Relaxed surfaces of InAl2F9 (P-3c1)

Miller indices refer to the conventional cell with roughly a = 5.0 Å, c = 13.0 Å. A slab's termination, or an adsorbate's site, needn't be the most stable one. Unless it was free, the lattice is the bulk crystal's, which may come from another functional.

A (01-12) slab (12 Al, 54 F and 6 In atoms), relaxed in r2SCAN with the first 30 atoms held:
72
Lattice="4.9555 0 0 0 15.8636 0 0 0 25.1674" pbc="T T F"
F 1.888 2.549 10.616
F 0.589 10.481 10.616
F 0.488 5.127 10.779
F 1.989 13.059 10.779
F 1.888 7.705 10.943
F 0.589 15.637 10.943
F 4.099 3.516 12.119
F 3.334 11.448 12.119
F 3.51 0.575 12.19
F 3.472 6.059 12.228
F 3.923 8.507 12.19
F 3.961 13.991 12.228
Al 0 5.051 12.529
Al 2.478 12.982 12.529
In 2.478 2.322 12.584
Al 2.478 7.525 12.638
In 0 10.254 12.584
Al 0 15.457 12.638
F 0.995 6.517 12.939
F 1.483 14.449 12.939
F 0.856 1.127 13.048
F 1.445 4.069 12.978
F 1.622 9.059 13.048
F 1.032 12.001 12.978
F 4.366 4.871 14.225
F 3.067 12.803 14.225
F 2.966 7.449 14.388
F 4.467 15.381 14.388
F 3.067 2.095 14.552
F 4.366 10.027 14.552
F 2.888 3.173 7.304
F 3.1 13.31 7.364
F 3.713 6.228 7.819
F 1.375 1.376 8.381
F 1.159 6.371 8.469
F 1.212 9.253 8.452
F 1.325 11.774 8.504
F 0.755 3.934 8.65
F 3.767 9.484 8.628
F 1.03 14.266 8.591
Al 2.315 2.932 8.854
In 2.607 7.706 8.947
Al 2.479 13.192 8.924
In 4.912 0.093 9.04
Al 0.116 10.615 8.97
Al 4.741 5.396 9.119
F 3.735 1.723 9.252
F 3.843 11.884 9.289
F 3.295 4.393 9.517
F 3.374 14.674 9.481
F 4.221 6.992 9.973
F 0.734 13.515 15.194
F 1.66 0.251 15.65
F 1.582 5.834 15.687
F 1.221 2.921 15.916
F 1.113 8.624 15.878
Al 0.214 15.111 16.048
In 0.043 4.551 16.128
Al 2.477 7.316 16.244
Al 4.84 9.892 16.197
In 2.349 12.802 16.221
Al 2.641 1.712 16.313
F 4.2 0.71 16.518
F 1.188 11.024 16.539
F 3.926 6.241 16.576
F 3.63 8.733 16.664
F 3.743 11.255 16.715
F 3.797 14.137 16.698
F 3.58 3.268 16.787
F 1.242 14.279 17.349
F 1.855 7.197 17.803
F 2.067 1.471 17.863

A (10-14) slab (16 Al, 72 F and 8 In atoms), relaxed in r2SCAN:
96
Lattice="4.9555 0 0 0 21.7408 0 0 0 24.5375" pbc="T T F"
F 3.215 7.589 6.899
F 1.741 18.46 6.899
F 3.801 0.302 6.966
F 1.154 11.172 6.966
F 1.481 4.06 7.179
F 3.474 14.931 7.179
In 2.505 0.685 8.338
In 2.45 11.555 8.338
Al 2.558 7.846 8.382
Al 2.397 18.717 8.382
F 3.035 2.685 8.53
Al 2.366 4.347 8.548
F 2.015 6.107 8.543
F 3.108 9.579 8.464
F 1.921 13.555 8.53
Al 2.589 15.218 8.548
F 2.94 16.977 8.543
F 1.848 20.449 8.464
F 0.991 8.356 9.042
F 3.964 19.227 9.042
F 0.834 1.222 9.433
F 3.939 4.759 9.36
F 4.122 12.092 9.433
F 1.016 15.629 9.36
F 3.388 7.584 9.919
F 1.568 18.454 9.919
F 1.375 4.036 9.984
F 3.581 14.906 9.984
F 3.501 0.415 10.146
F 1.454 11.285 10.146
Al 4.849 4.481 10.913
In 0.11 8.201 10.945
Al 0.107 15.351 10.913
In 4.846 19.072 10.945
Al 4.947 0.983 11.035
F 4.413 2.72 10.974
F 0.537 6.174 10.961
F 4.391 10.142 11.044
Al 0.009 11.854 11.035
F 0.542 13.59 10.974
F 4.419 17.045 10.961
F 0.565 21.012 11.044
F 3.376 5.008 11.782
F 1.58 15.878 11.782
F 1.488 1.396 11.973
F 1.769 8.759 12.02
F 3.467 12.266 11.973
F 3.186 19.629 12.02
F 0.709 4.226 12.517
F 4.247 15.096 12.517
F 3.966 0.719 12.565
F 0.99 11.589 12.565
F 4.057 7.977 12.756
F 0.898 18.847 12.756
Al 2.469 1.131 13.502
F 3.043 2.843 13.493
Al 2.487 12.001 13.502
F 1.913 13.713 13.493
In 2.368 4.783 13.592
F 1.941 6.81 13.577
Al 2.584 8.504 13.624
F 3.02 10.265 13.564
In 2.588 15.654 13.592
F 3.015 17.681 13.577
Al 2.371 19.374 13.624
F 1.936 21.136 13.564
F 1.024 1.7 14.391
F 3.932 12.57 14.391
F 4.045 5.401 14.619
F 1.103 8.949 14.554
F 0.91 16.271 14.619
F 3.853 19.82 14.554
F 3.311 0.892 15.104
F 1.644 11.763 15.104
F 3.494 8.226 15.178
F 1.461 19.096 15.178
F 1.486 4.628 15.495
F 3.469 15.499 15.495
F 0.463 6.878 15.995
Al 0.112 8.637 15.989
F 4.399 10.3 16.008
F 4.493 17.748 15.995
Al 4.844 19.508 15.989
F 0.557 21.17 16.008
F 4.325 3.406 16.073
F 0.63 14.276 16.073
In 0.028 1.43 16.199
Al 4.875 5.138 16.155
In 4.928 12.3 16.199
Al 0.08 16.009 16.155
F 0.996 8.924 17.359
F 3.959 19.795 17.359
F 1.324 1.813 17.572
F 4.218 5.396 17.638
F 3.632 12.683 17.572
F 0.737 16.266 17.638
